Relaxed point defects in CaLaAlO4 (C2/m)

Each is one defect in a periodic cell, named by the atoms that it adds and removes. Nearby atoms may have rearranged, and its site needn't be the most stable one. Unless it was free, the lattice is the bulk crystal's, which may come from another functional.

O in place of one Al atom (Al11Ca12La12O49, charge -1), loosely relaxed in r2SCAN:
84
Lattice="4.2188 -5.6072 7.1465 4.2188 5.6072 7.1465 -8.5015 -5.6072 7.1274" pbc="T T T"
O -1.111 -1.827 3.422
O 0.82 0 3.847
La -3.281 -1.879 4.872
O -1.527 -3.682 5.346
O -1.47 -0.02 5.389
Ca 0.042 -1.904 5.85
O -3.999 -3.728 6.44
O 2.338 -1.867 6.543
O 2.272 1.753 6.475
Al -2.14 -3.727 7.13
O -2.144 -1.869 7.141
Al -2.099 -0.01 7.132
O 4.206 3.603 7.207
O 4.009 -3.876 7.299
O -6.239 -5.593 7.822
O -0.259 -3.698 7.786
O -0.224 -0.017 7.804
O 4.102 -5.224 7.918
Ca 2.062 3.57 8.285
Ca 1.92 -3.457 8.43
Ca -4.303 -1.864 8.407
Ca 2.04 0.032 8.389
Ca -4.188 -5.626 8.459
O 2.937 -5.504 8.743
O -2.722 -3.763 8.905
O 3.639 -1.809 8.905
O 3.624 1.759 8.894
La 5.397 3.782 9.289
La -0.995 -5.612 9.405
La 5.465 -3.711 9.427
La -1.035 -1.862 9.418
La 5.365 0.016 9.465
O -5.106 -7.466 10.215
O -5.087 -3.763 10.241
O 1.238 -1.854 10.176
O 1.245 1.841 10.178
O 1.14 -5.586 10.378
Al -3.204 -7.525 10.731
Al 3.068 -5.586 10.729
Al -3.188 -3.731 10.737
O 3.121 -3.743 10.671
O -3.179 -1.878 10.674
Al 3.189 -1.879 10.718
Al 3.175 1.895 10.682
O -3.188 -5.647 10.781
O 3.186 -0.003 10.773
O 5.066 1.994 11.134
O -1.286 -7.486 11.214
O -1.268 -3.78 11.175
O 5.08 -1.975 11.17
O -1.233 0.011 11.185
La -5.402 -5.614 11.988
La 0.922 -3.724 12.048
La 0.966 0 12.007
La -5.35 -1.77 12.151
O -3.656 0.037 12.388
O -3.643 -3.759 12.521
O 2.672 -1.897 12.508
O -3.693 -7.636 12.577
Ca -2.071 -5.607 12.996
Ca 4.251 -3.706 13
Ca 4.155 -0.005 12.998
Ca -2.119 -9.529 13.117
Ca -2.185 -1.645 13.156
O 6.279 -0.014 13.165
O 0.196 -5.615 13.613
O 0.206 -1.88 13.612
O -4.199 -5.617 14.227
Al -4.253 -7.401 14.304
Al -4.203 -3.791 14.279
O 2.092 -3.75 14.284
Al 2.086 -1.879 14.277
O 2.104 0.004 14.262
O -2.398 -7.565 14.93
O 3.991 -1.897 14.924
O -2.333 -3.792 14.972
Ca -0.082 -3.755 15.547
O 1.523 -5.623 16.026
O 1.529 -1.854 16.046
La 3.212 -3.744 16.547
O -0.886 -5.631 17.23
Al 1.016 -5.607 17.805
O 1.021 -3.744 17.758
La -1.201 -3.865 19.196

O in place of one Al atom (Al11Ca12La12O49, charge -3), loosely relaxed in r2SCAN:
84
Lattice="4.2188 -5.6072 7.1465 4.2188 5.6072 7.1465 -8.5015 -5.6072 7.1274" pbc="T T T"
O -1.066 -1.876 3.614
Al -1.04 0.011 3.619
O 0.871 0.007 4.146
La -3.264 -1.873 4.892
O -1.548 -3.722 5.374
O -1.526 0.002 5.4
Ca 0.095 -1.854 5.853
O 2.347 -1.766 6.444
O -4.011 -3.747 6.476
O 2.327 1.768 6.496
Al -2.108 -3.724 7.138
O -2.127 -1.866 7.135
Al -2.119 -0.006 7.139
O 4.214 3.623 7.151
O -0.201 -3.692 7.784
O -0.208 -0.009 7.8
O -6.299 -5.604 7.868
Ca 2.194 -3.992 8.226
Ca -4.314 -1.882 8.443
Ca 2.081 -0.028 8.358
Ca -4.195 -5.591 8.451
Ca 2.132 3.606 8.556
O -2.683 -3.737 8.888
O 3.624 -1.833 8.913
O 3.649 1.813 8.922
O 3.644 -5.607 9.036
La 5.335 -3.81 9.298
La 5.328 3.866 9.264
La -0.931 -5.618 9.36
La -0.969 -1.885 9.393
La 5.395 0.005 9.439
O -5.105 -7.459 10.212
O -5.101 -3.732 10.187
O 1.251 1.878 10.224
O 1.224 -5.611 10.286
O 1.226 -1.834 10.282
Al -3.15 -7.449 10.698
O -3.146 -5.587 10.679
Al -3.188 -3.72 10.703
O -3.174 -1.879 10.666
Al 3.175 -1.875 10.708
Al -3.193 -0.009 10.661
O 3.132 0.007 10.726
Al 3.194 1.88 10.715
O 3.163 -3.718 10.759
O -1.235 -7.424 11.141
O -1.238 -3.755 11.167
O 5.099 -1.827 11.204
O -1.247 -0.021 11.215
O 5.075 1.905 11.194
La -5.289 -9.281 11.989
La -5.391 -5.567 11.978
La 0.969 -3.723 12.017
La 0.947 -0.013 12.029
La -5.367 -1.753 12.184
O -3.68 0.005 12.379
O -3.612 -7.418 12.49
O -3.646 -3.749 12.497
O 2.719 -1.867 12.548
Ca 4.141 0.092 12.849
Ca -2.076 -5.59 13.016
Ca 4.304 -3.702 13.034
Ca -2.183 -1.704 13.127
Ca -2.197 -9.566 13.177
O 6.358 0.377 13.285
O 0.188 -5.626 13.616
O 0.21 -1.86 13.592
O 5.753 -0.658 14.097
O -4.25 -9.211 14.252
Al -4.24 -7.431 14.269
O -4.21 -5.602 14.275
Al -4.237 -3.773 14.274
O 2.049 -3.757 14.278
Al 2.111 -1.892 14.299
O 2.148 -0.002 14.277
O -2.325 -3.754 14.927
O -2.33 -7.432 14.966
O 3.92 -2.053 15.079
Ca -0.088 -3.723 15.551
O 1.532 -5.616 16.036
O 1.473 -1.855 16.029
La 3.228 -3.752 16.559
O -0.865 -5.567 17.242
O 1.068 -3.712 17.814

O in place of one Al atom (Al11Ca12La12O49, charge -5), relaxed in r2SCAN:
84
Lattice="4.2188 -5.6072 7.1465 4.2188 5.6072 7.1465 -8.5015 -5.6072 7.1274" pbc="T T T"
O -0.482 0 1.972
O -1.238 -1.855 3.578
Al -1.089 -0.004 3.644
O 0.833 -0.014 4.256
La -3.272 -1.887 4.92
O -1.509 -3.714 5.422
O -1.561 -0.008 5.416
Ca 0.11 -1.839 5.86
O -4 -3.73 6.481
O 2.336 -1.793 6.538
O 2.344 1.769 6.506
O 1.855 -5.525 7.05
O -2.083 -5.609 7.166
Al -2.099 -3.712 7.171
O -2.148 -1.849 7.167
Al -2.056 0 7.167
O 4.21 3.621 7.153
O -6.268 -5.615 7.806
O -0.149 -0.004 7.754
O -0.271 -3.621 7.885
Ca 2.154 -3.853 8.397
Ca -4.308 -1.855 8.406
Ca 2.113 -0.008 8.427
Ca 2.17 3.966 8.356
Ca -4.198 -5.621 8.475
O -2.717 -3.745 8.909
O -2.488 0.005 8.935
O 3.669 -1.824 8.964
O 3.653 1.816 8.955
La 5.336 -3.847 9.32
La 5.336 3.825 9.323
La -0.953 -5.607 9.397
La -0.963 -1.875 9.435
La 5.465 0.009 9.507
O -5.079 -7.43 10.205
O -5.086 -3.788 10.227
O 1.168 -5.606 10.308
O 1.246 -1.769 10.28
O 1.241 1.746 10.299
Al -3.192 -7.492 10.729
O -3.12 -5.613 10.705
O 2.984 -3.759 10.738
Al -3.189 -3.738 10.725
O -3.167 -1.888 10.675
Al 3.21 1.908 10.748
Al 3.224 -1.914 10.757
O 3.274 -0.004 10.825
O -1.228 -7.466 11.172
O -1.229 -3.752 11.164
O 5.037 -2.322 11.23
O 5.033 2.291 11.225
O -1.254 -0.005 11.321
O 6.077 -0.028 11.667
La -5.383 -5.623 12.018
La 0.948 -3.726 12.071
La -5.413 -1.829 12.119
La 0.995 -0.003 12.063
La -5.433 -9.447 12.19
O -3.621 -7.427 12.524
O -3.61 -3.796 12.524
O 2.707 -1.892 12.564
Ca 4.334 -3.784 13.003
Ca 4.271 0.003 13.038
Ca -2.216 -9.57 13.143
Ca -2.097 -5.608 13.063
Ca -2.228 -1.656 13.156
O 0.222 -1.887 13.638
O 0.187 -5.6 13.662
O -4.258 -9.23 14.296
Al -4.223 -7.443 14.311
O -4.23 -5.61 14.283
Al -4.254 -3.775 14.303
O 2.094 -3.758 14.31
Al 2.132 -1.896 14.315
O -2.327 -7.456 14.952
O -2.335 -3.741 14.958
O 3.976 -1.964 15.01
Ca -0.091 -3.743 15.565
O 1.523 -1.874 16.057
La 3.266 -3.73 16.58
O -0.676 -5.608 16.875
Al 0.997 -5.605 17.776
O 1.062 -3.726 17.83
O 0.435 -5.617 19.485

O in place of one Al atom (Al11Ca12La12O49, charge -2, atomic moments summing to 0.9 μB), loosely relaxed in r2SCAN:
84
Lattice="4.2188 -5.6072 7.1465 4.2188 5.6072 7.1465 -8.5015 -5.6072 7.1274" pbc="T T T"
O -1.047 -1.89 3.623
Al -1.044 0.005 3.62
O 0.868 0.014 4.133
La -3.272 -1.871 4.904
O -1.545 -3.737 5.378
O -1.524 0.001 5.399
Ca 0.099 -1.866 5.857
O 2.347 -1.768 6.448
O -4.013 -3.742 6.47
O 2.329 1.773 6.506
Al -2.118 -3.727 7.138
O -2.115 -1.869 7.135
Al -2.113 -0.005 7.138
O 4.208 3.62 7.152
O -0.199 -3.716 7.792
O -0.211 -0.003 7.806
O -6.306 -5.598 7.872
Ca 2.181 -3.893 8.313
Ca -4.199 -5.594 8.45
Ca -4.321 -1.883 8.422
Ca 2.076 -0.03 8.358
Ca 2.144 3.592 8.577
O -2.692 -3.731 8.888
O 3.632 -1.839 8.918
O 3.665 1.811 8.938
O 3.635 -5.617 9.033
La 5.332 -3.825 9.291
La 5.34 3.874 9.255
La -0.939 -5.597 9.373
La -0.972 -1.888 9.393
La 5.394 -0.002 9.434
O -5.089 -7.454 10.196
O -5.106 -3.711 10.207
O 1.251 1.88 10.22
O 1.22 -5.628 10.293
O 1.227 -1.844 10.258
Al -3.137 -7.445 10.695
O -3.15 -5.587 10.676
Al -3.181 -3.721 10.704
O -3.175 -1.875 10.669
Al 3.171 -1.878 10.709
Al -3.201 -0.004 10.653
O 3.136 0 10.736
Al 3.204 1.866 10.732
O 3.155 -3.721 10.751
O -1.228 -7.431 11.133
O -1.238 -3.754 11.161
O 5.095 -1.823 11.243
O -1.264 0 11.212
O 5.096 1.871 11.224
La -5.27 -9.255 11.958
La -5.39 -5.569 11.979
La 0.961 -3.731 12.017
La 0.931 -0.009 12.029
La -5.342 -1.797 12.136
O -3.62 -7.424 12.485
O -3.651 -3.751 12.495
O 2.692 -1.873 12.536
Ca 4.09 0.03 12.885
Ca -2.079 -5.591 13.018
Ca 4.304 -3.722 13.022
Ca -2.191 -1.702 13.123
Ca -2.197 -9.559 13.168
O 6.344 0.408 13.313
O 0.192 -5.618 13.624
O 0.202 -1.867 13.604
O 5.895 -0.598 14.127
O -4.275 -9.222 14.241
Al -4.25 -7.432 14.267
O -4.214 -5.605 14.275
Al -4.236 -3.778 14.276
O 2.064 -3.751 14.281
Al 2.081 -1.888 14.281
O 2.131 -0.004 14.276
O -2.333 -3.75 14.926
O -2.346 -7.458 14.954
O 3.954 -1.994 15.005
Ca -0.096 -3.731 15.538
O 1.538 -5.615 16.034
O 1.51 -1.858 16.029
La 3.227 -3.746 16.546
O -0.865 -5.581 17.231
O 1.066 -3.709 17.797
O 0.505 -5.593 19.52

O in place of one Al atom (Al11Ca12La12O49, charge -4, atomic moments summing to 0.9 μB), loosely relaxed in r2SCAN:
84
Lattice="4.2188 -5.6072 7.1465 4.2188 5.6072 7.1465 -8.5015 -5.6072 7.1274" pbc="T T T"
O -0.566 0.001 1.914
O -1.225 -1.859 3.572
O 0.833 -0.004 4.193
La -3.27 -1.887 4.913
O -1.511 -3.722 5.417
O -1.559 -0.003 5.403
Ca 0.104 -1.843 5.822
O -4.004 -3.716 6.48
O 2.332 -1.794 6.505
O 2.335 1.786 6.501
O -2.129 -5.609 7.164
Al -2.118 -3.715 7.165
O -2.119 -1.857 7.163
Al -2.064 -0.001 7.16
O -6.272 -5.612 7.821
O -0.233 -3.704 7.85
O -0.17 -0.003 7.765
Ca 2.175 -3.82 8.368
Ca -4.307 -1.845 8.435
Ca 2.094 -0.005 8.407
Ca 2.176 3.837 8.367
Ca -4.2 -5.611 8.489
O -2.705 -3.734 8.909
O -2.553 0.001 8.925
O 3.632 -1.819 8.953
O 3.627 1.814 8.952
La 5.338 -3.846 9.322
La 5.335 3.837 9.321
La -0.976 -5.609 9.42
La -0.964 -1.879 9.42
La 5.439 0.003 9.562
O -5.076 -7.44 10.228
O -5.078 -3.783 10.23
O 1.168 -5.608 10.281
O 1.24 -1.768 10.272
O 1.24 1.76 10.276
Al -3.174 -7.482 10.733
O -3.126 -5.609 10.706
O 2.995 -3.753 10.722
Al -3.177 -3.736 10.731
O -3.161 -1.888 10.689
Al -3.199 -0.002 10.658
Al 3.207 1.905 10.748
Al 3.104 -5.609 10.759
Al 3.212 -1.909 10.75
O 3.281 -0.002 10.84
O -1.228 -7.467 11.169
O -1.229 -3.75 11.168
O 5.055 -2.267 11.172
O 5.054 2.26 11.172
O -1.254 -0.003 11.284
O 6.044 -0.006 11.908
La -5.386 -5.61 12.019
La 0.983 -0.002 12.041
La -5.371 -9.383 12.138
La 0.947 -3.725 12.064
La -5.369 -1.842 12.128
O -3.601 -7.413 12.533
O -3.6 -3.803 12.533
O 2.708 -1.887 12.563
Ca 4.324 -3.77 12.969
Ca -2.087 -5.607 13.087
Ca 4.173 0.003 13.107
Ca -2.199 -9.564 13.159
Ca -2.203 -1.661 13.16
O 0.216 -1.896 13.628
O 0.193 -5.609 13.672
O 6.226 0.011 14.021
O -4.256 -9.215 14.289
Al -4.214 -7.431 14.319
O -4.229 -5.609 14.31
Al -4.226 -3.787 14.317
O 2.107 -3.754 14.308
O -4.266 -2.002 14.289
Al 2.106 -1.896 14.311
O -2.334 -7.434 14.993
O -2.336 -3.778 14.995
O 3.991 -1.903 14.993
Ca -0.088 -3.759 15.582
O 1.518 -1.88 16.056
La 3.259 -3.731 16.568
O -0.735 -5.605 17.009
O 1.063 -3.723 17.841
O 0.473 -5.61 19.512

Ca in place of one O atom (Al12Ca13La12O47, charge +2), loosely relaxed in r2SCAN:
84
Lattice="4.2188 -5.6072 7.1465 4.2188 5.6072 7.1465 -8.5015 -5.6072 7.1274" pbc="T T T"
O -1.018 -1.839 3.662
O 0.811 0.092 4.184
La -3.25 -1.867 4.917
O -1.272 -3.739 5.504
Ca -0.019 -1.306 5.906
Ca 0.931 -3.738 6.237
O -3.935 -3.739 6.443
O 2.225 -1.884 6.493
O 2.35 1.867 6.528
O 4.179 -3.739 7.141
Al 4.234 -5.58 7.178
Al -2.11 -3.739 7.175
Al 4.236 -1.898 7.18
O -2.068 -1.843 7.151
O 4.202 -0.028 7.194
Al 4.216 1.868 7.195
O 4.203 3.764 7.194
O -6.587 -5.574 7.805
O -0.195 0.079 7.786
O -0.21 -3.739 8.059
Ca -4.303 -5.621 8.444
Ca -4.304 -1.858 8.445
Ca 2.077 0.011 8.465
Ca 2.078 3.724 8.464
Ca 2.124 -3.738 8.762
O -2.746 -3.739 8.913
O 3.654 -5.576 8.955
O 3.652 -1.902 8.955
O -2.675 -0.023 8.964
O 3.623 1.867 8.968
La -0.995 -5.604 9.447
La -0.995 -1.871 9.446
La 5.369 -0.009 9.434
La 5.368 3.742 9.433
La 5.378 -3.736 9.456
O -5.086 -7.481 10.197
O 1.269 -5.593 10.221
O 1.269 -1.886 10.223
O -5.122 -3.74 10.264
O 1.275 1.869 10.366
Al -3.135 -7.441 10.745
Al 3.14 -5.571 10.738
Al -3.185 -3.739 10.745
O -3.192 -1.881 10.75
Al 3.14 -1.906 10.738
Al -3.134 -0.036 10.745
O -3.192 -5.597 10.75
O 3.2 -0.031 10.808
Al 3.218 1.869 10.795
O 5.199 1.868 11.125
O -1.286 -3.738 11.226
O -1.257 -7.454 11.275
O 5.031 -1.961 11.33
O -1.257 -0.023 11.276
La -5.376 -5.581 12.047
La -5.377 -1.895 12.046
La 0.913 -3.74 12.074
La 0.968 0 12.063
O -3.69 -7.474 12.535
O 2.601 -5.48 12.543
O 2.599 -1.998 12.543
O -3.691 -0.003 12.534
O -3.676 -3.738 12.564
Ca -2.037 -9.347 13.101
Ca -2.097 -5.611 13.078
Ca 4.275 -3.738 13.109
Ca -2.097 -1.866 13.078
Ca 4.199 -0.567 13.052
O 6.443 0.013 13.643
O 0.164 -5.639 13.718
O 0.164 -1.84 13.717
Al 1.993 -5.576 14.345
Al 1.993 -1.902 14.345
O 2.151 -0.028 14.297
O 2.003 -3.739 14.378
O 4.024 -1.951 14.934
O -2.368 -7.51 14.951
O -2.399 -3.739 14.991
Ca -0.109 -3.739 15.575
O 1.546 -1.849 16.111
La 3.253 -3.741 16.57
O -0.866 -5.604 17.344
O 1.096 -3.739 17.875
La -0.954 -3.738 19.011

Ca in place of one O atom (Al12Ca13La12O47, charge +4), loosely relaxed in r2SCAN:
84
Lattice="4.2188 -5.6072 7.1465 4.2188 5.6072 7.1465 -8.5015 -5.6072 7.1274" pbc="T T T"
O -0.408 0 1.753
O -1.067 -1.868 3.583
Al -1.036 0 3.589
O 0.838 0.001 4.105
La -3.223 -1.844 4.889
O -1.596 -3.737 5.397
O -1.559 0 5.389
Ca 0.052 -1.845 5.933
O 2.318 -1.998 6.549
O -4.374 -3.959 6.557
O 2.318 1.999 6.551
O -2.194 -1.901 7.141
O -2.066 -5.607 7.151
Al -1.958 -3.744 7.198
Al 4.136 -1.841 7.16
O 4.074 0 7.173
Al 4.136 1.842 7.16
O -0.198 -3.704 7.808
O -0.269 -0.002 7.806
Ca -4.324 -1.881 8.388
Ca -4.034 -5.606 8.494
Ca 2 -3.661 8.45
Ca 2.01 0.001 8.462
Ca 1.999 3.662 8.452
O -2.675 -3.741 8.894
O 3.646 -1.896 8.932
O 3.647 1.897 8.932
La -1.024 -1.845 9.429
La 5.354 -0.002 9.378
La -0.932 -5.607 9.468
La 5.293 -3.651 9.491
La 5.293 3.652 9.492
O -5.149 -7.449 10.092
O -5.149 -3.767 10.09
O 1.3 -5.608 10.184
O 1.239 -1.857 10.218
O 1.241 1.856 10.217
Al -3.272 -7.444 10.64
Al -3.271 -3.771 10.641
O -3.231 -5.608 10.66
O 3.151 -3.74 10.728
O -3.221 -1.905 10.741
Al 3.151 -1.872 10.735
O 3.187 0 10.733
Al 3.152 1.872 10.736
O 5.065 -1.895 11.232
O -1.288 0 11.198
O 5.066 1.895 11.232
O -1.3 -7.4 11.254
O -1.3 -3.814 11.253
La -5.412 -9.326 11.99
La -5.454 -5.606 11.998
La 0.997 -3.763 12.033
La -5.414 -1.889 11.99
La 1.066 0 11.985
O -3.829 -7.378 12.465
O -3.829 -3.836 12.465
O 2.623 -1.871 12.544
O -3.696 0.001 12.554
Ca -2.139 -8.694 12.924
Ca -2.137 -2.522 12.923
Ca -2.123 -5.607 13.044
Ca 4.288 -0.001 13.013
Ca 4.271 -3.763 13.079
Ca -1.614 -0.001 13.372
O 0.178 -5.608 13.616
O -0.156 -1.648 13.705
O 6.486 0 13.651
Al 8.163 0 14.24
O -4.077 -9.407 14.282
Al 2.049 -5.607 14.299
O 2.025 -3.706 14.286
Al 2.26 -1.864 14.345
O -4.075 -1.807 14.281
O -2.402 -7.368 14.854
O -2.402 -3.847 14.854
O 4.021 -1.902 14.954
Ca -0.103 -3.727 15.534
O 1.543 -1.866 16.041
O 1.468 -5.607 16.069
La 3.196 -3.762 16.573
O -0.924 -5.609 17.402
Al 0.968 -5.607 17.855
O 0.998 -3.703 17.887

Ca in place of one O atom (Al12Ca13La12O47, charge -2), loosely relaxed in r2SCAN:
84
Lattice="4.2188 -5.6072 7.1465 4.2188 5.6072 7.1465 -8.5015 -5.6072 7.1274" pbc="T T T"
O -1.122 -1.866 3.471
Al -1.066 -0.021 3.565
O 0.774 -0.169 4.152
La -3.298 -1.866 4.846
O -1.716 -3.74 5.316
O -1.628 -0.035 5.35
Ca 0.066 -1.908 5.915
O -4.051 -3.738 6.638
O 2.438 -1.94 6.585
O 2.267 1.871 6.706
O -2.139 -5.596 7.136
Al -2.138 -3.74 7.138
O -2.138 -1.884 7.135
Al 4.208 -1.515 7.147
Al -2.142 -0.022 7.136
O 4.212 0.134 7.149
Al 4.214 5.248 7.148
O -0.223 -3.742 7.645
O -6.718 -5.549 7.691
O -0.23 -0.015 7.706
Ca -4.349 -5.566 8.352
Ca -4.347 -1.915 8.352
Ca 1.968 0.09 8.435
Ca 1.97 3.649 8.433
Ca 1.831 -3.74 8.632
O 3.696 -5.435 8.853
O 3.695 -2.047 8.852
O -2.658 -0.035 8.922
O -2.56 -3.74 8.957
O 3.796 1.87 8.971
La -0.986 -5.623 9.42
La -0.988 -1.857 9.419
La 5.436 0.086 9.473
La 5.439 3.649 9.473
La 5.471 -3.745 9.735
O -4.948 -3.738 9.97
O 1.269 1.867 10.03
O -5.053 -7.314 10.123
O 1.265 -5.578 10.122
O 1.263 -1.905 10.125
O 3.095 -0.007 10.616
Al -3.215 -7.456 10.708
Al -3.179 -3.74 10.707
Al 3.153 -1.852 10.71
Al -3.216 -0.024 10.709
Al 3.123 1.867 10.711
O -3.163 -5.611 10.796
O 3.193 -3.74 10.813
O -3.162 -1.87 10.799
O -1.329 -7.479 11.293
O 4.997 -1.705 11.292
O -1.328 0 11.291
O -1.318 -3.74 11.376
O 4.889 1.865 11.454
La -5.499 -5.522 11.947
La 0.933 -3.743 12.036
La -5.497 -1.96 11.951
La 0.922 -0.005 11.993
O -3.85 -3.743 12.45
O 2.594 -1.838 12.496
O -3.756 -7.645 12.568
Ca -1.857 -9.347 12.747
Ca -2.033 -5.528 12.986
Ca -2.033 -1.957 12.987
Ca 4.275 -3.742 13.084
Ca 4.285 0.036 13.062
O 0.166 -5.624 13.715
O 0.168 -1.861 13.711
O 6.659 0.058 13.73
Ca -4.219 -9.347 14.273
Al -4.281 -3.74 14.274
O 2.079 -3.74 14.284
O -4.276 -2.008 14.273
Al 2.078 -1.851 14.282
O -2.326 -3.746 14.713
O -2.502 -7.531 14.839
O 3.99 -1.855 14.85
Ca -0.117 -3.74 15.49
O 1.564 -1.839 16.069
La 3.237 -3.739 16.539
O -0.839 -5.774 17.277
O 0.976 -3.741 17.763
La -1.31 -3.737 18.843
O 0.466 -5.442 19.715

Ca in place of one O atom (Al12Ca13La12O47, charge +3, atomic moments summing to 0.4 μB), loosely relaxed in r2SCAN:
84
Lattice="4.2188 -5.6072 7.1465 4.2188 5.6072 7.1465 -8.5015 -5.6072 7.1274" pbc="T T T"
Al -1.078 -0.056 3.59
O -1.022 -1.861 3.654
O 0.773 0.137 4.175
La -3.259 -1.882 4.93
O -1.276 -3.738 5.498
Ca -0.017 -1.293 5.933
Ca 0.919 -3.74 6.199
O -3.931 -3.738 6.449
O 2.216 -1.885 6.494
O 2.343 1.869 6.543
O 4.173 -3.739 7.142
O -2.058 -1.832 7.141
Al 4.229 -5.576 7.181
Al -2.094 -3.739 7.174
Al 4.229 -1.902 7.181
O 4.2 -0.035 7.202
Al 4.213 1.868 7.192
O 4.199 3.772 7.201
O -6.586 -5.569 7.807
O -0.19 0.089 7.791
O -0.206 -3.739 8.041
Ca -4.294 -5.622 8.449
Ca 2.084 0.036 8.435
Ca 2.084 3.701 8.435
Ca -4.296 -1.855 8.451
Ca 2.101 -3.739 8.721
O -2.727 -3.739 8.911
O 3.647 -5.541 8.976
O 3.646 -1.937 8.975
O -2.672 -0.025 8.967
O 3.621 1.868 8.962
La 5.419 -3.737 9.429
La 5.388 0.003 9.42
La 5.387 3.731 9.416
La -0.996 -5.605 9.451
La -0.995 -1.873 9.451
O -5.086 -7.475 10.198
O 1.303 -5.524 10.233
O -5.115 -3.741 10.25
O 1.302 -1.954 10.234
O 1.273 1.869 10.356
Al -3.134 -7.438 10.747
Al -3.185 -3.739 10.744
Al 3.14 -1.813 10.736
Al -3.135 -0.039 10.747
O -3.194 -5.594 10.753
O -3.193 -1.884 10.753
O 3.197 -0.009 10.801
Al 3.215 1.869 10.788
O 5.205 1.871 11.103
O -1.296 -3.738 11.247
O -1.255 -7.447 11.284
O 4.99 -2.007 11.321
O -1.255 -0.029 11.285
La -5.378 -5.585 12.05
La -5.379 -1.895 12.044
La 0.877 -3.739 12.097
La 0.961 0.012 12.075
O -3.695 -7.469 12.535
O 2.615 -5.446 12.522
O 2.616 -2.032 12.522
O -3.695 -0.009 12.535
O -3.694 -3.738 12.561
Ca -2.046 -9.346 13.099
Ca -2.103 -5.62 13.076
Ca -2.103 -1.858 13.077
Ca 4.202 -0.577 13.079
Ca 4.289 -3.74 13.155
O 6.435 0.013 13.643
O 0.167 -5.631 13.714
O 0.167 -1.848 13.714
Al 1.992 -5.571 14.348
Al 1.992 -1.907 14.348
O 2.161 -0.038 14.287
O 2.004 -3.739 14.383
O 4.03 -1.96 14.936
O -2.368 -7.515 14.952
O -2.4 -3.739 14.982
Ca -0.108 -3.739 15.597
O 1.547 -1.845 16.113
La 3.243 -3.739 16.593
O -0.867 -5.61 17.345
O 1.095 -3.739 17.881
La -0.956 -3.74 19.016

Ca in place of one O atom (Al12Ca13La12O47, charge -1, atomic moments summing to 0.7 μB), loosely relaxed in r2SCAN:
84
Lattice="4.2188 -5.6072 7.1465 4.2188 5.6072 7.1465 -8.5015 -5.6072 7.1274" pbc="T T T"
O -1.135 -1.863 3.478
Al -1.066 -0.015 3.564
O 0.783 -0.163 4.149
La -3.273 -1.86 4.868
O -1.694 -3.741 5.323
O -1.61 -0.036 5.357
Ca 0.08 -1.908 5.909
O -4.048 -3.74 6.592
O 2.433 -1.94 6.577
O 2.262 1.869 6.701
O -2.139 -5.597 7.136
Al -2.141 -3.74 7.136
O -2.138 -1.885 7.136
Al 4.21 -1.523 7.147
Al -2.143 -0.023 7.135
O 4.213 0.131 7.147
Al 4.214 5.257 7.147
O -6.706 -5.559 7.701
O -0.231 -3.741 7.687
O -0.234 -0.016 7.741
Ca -4.362 -5.568 8.36
Ca -4.362 -1.913 8.358
Ca 1.983 0.092 8.423
Ca 1.985 3.644 8.423
Ca 1.846 -3.739 8.624
O 3.687 -5.449 8.861
O -2.584 -3.74 8.948
O 3.686 -2.03 8.86
O -2.675 -0.034 8.913
O 3.782 1.867 8.969
La -1.011 -5.626 9.403
La -1.011 -1.854 9.404
La 5.431 0.067 9.462
La 5.432 3.664 9.465
La 5.466 -3.74 9.725
O -4.957 -3.738 9.984
O -5.064 -7.323 10.131
O 1.249 1.866 10.064
O 1.241 -5.554 10.159
O 1.241 -1.927 10.16
O 3.083 -0.01 10.622
Al -3.216 -7.463 10.707
Al -3.181 -3.74 10.708
Al 3.153 -1.858 10.711
Al -3.216 -0.018 10.708
Al 3.125 1.867 10.71
O -3.149 -5.616 10.792
O 3.192 -3.74 10.816
O -3.149 -1.865 10.793
O -1.303 -7.514 11.257
O -1.303 -3.74 11.343
O 5.005 -1.709 11.293
O -1.301 0.034 11.255
O 4.9 1.865 11.438
La -5.491 -5.528 11.951
La -5.491 -1.95 11.954
La 0.947 -0.014 12.014
La 0.95 -3.741 12.056
O -3.836 -3.741 12.453
O 2.611 -1.838 12.504
O -3.744 -7.632 12.561
Ca -1.882 -9.348 12.756
Ca -2.048 -5.525 12.999
Ca -2.046 -1.957 12.999
Ca 4.282 -3.741 13.073
Ca 4.298 0.035 13.057
O 0.172 -5.621 13.677
O 0.173 -1.86 13.676
O 6.654 0.061 13.723
Ca -4.23 -9.347 14.278
Al -4.28 -3.74 14.274
O 2.078 -3.741 14.283
O -4.281 -2.004 14.274
Al 2.079 -1.851 14.282
O -2.323 -3.743 14.723
O -2.489 -7.524 14.845
O 3.986 -1.857 14.888
Ca -0.125 -3.739 15.499
O 1.546 -1.84 16.061
La 3.212 -3.741 16.512
O -0.847 -5.766 17.28
O 0.979 -3.741 17.758
La -1.298 -3.74 18.849
O 0.479 -5.457 19.709
